Relaxed surfaces of La (Fm-3m)

Miller indices refer to the conventional cell with roughly a = 5.4 Å. A slab's termination, or an adsorbate's site, needn't be the most stable one. Unless it was free, the lattice is the bulk crystal's, which may come from another functional.

A (111) slab (La4), relaxed in RPBE:
4
Lattice="3.8036 0 0 -1.9018 3.294 0 0 0 24.9569" pbc="T T F"
La 0 0 7.941
La 0 2.196 10.869
La 1.902 1.098 14.088
La 0 0 17.015

A (111) slab with H added as an adsorbate (HLa12), relaxed in RPBE with the first 6 atoms held:
13
Lattice="0 6.588 0 -5.7054 3.294 0 0 0 24.9569" pbc="T T F"
La 0 0 6.691
La -1.902 3.294 6.691
La -3.804 6.588 6.691
La -3.804 2.196 9.619
La 0 2.196 9.619
La -1.902 5.49 9.619
La -1.902 1.098 12.805
La -3.804 4.392 12.824
La 0 4.392 12.824
La -0.1 0.058 15.843
La -1.902 3.178 15.843
La -3.703 6.646 15.843
H -1.902 1.098 17.048

A (111) slab with H added as an adsorbate (HLa12), relaxed in RPBE with the first 6 atoms held:
13
Lattice="0 6.588 0 -5.7054 3.294 0 0 0 24.9569" pbc="T T F"
La 0 0 6.691
La -1.902 3.294 6.691
La -3.804 6.588 6.691
La -3.804 2.196 9.619
La 0 2.196 9.619
La -1.902 5.49 9.619
La -1.899 1.097 12.803
La -3.804 4.395 12.803
La -0.002 4.391 12.803
La -5.647 3.26 15.784
La -1.96 3.26 15.784
La -3.804 6.655 15.784
H -3.804 2.196 16.969
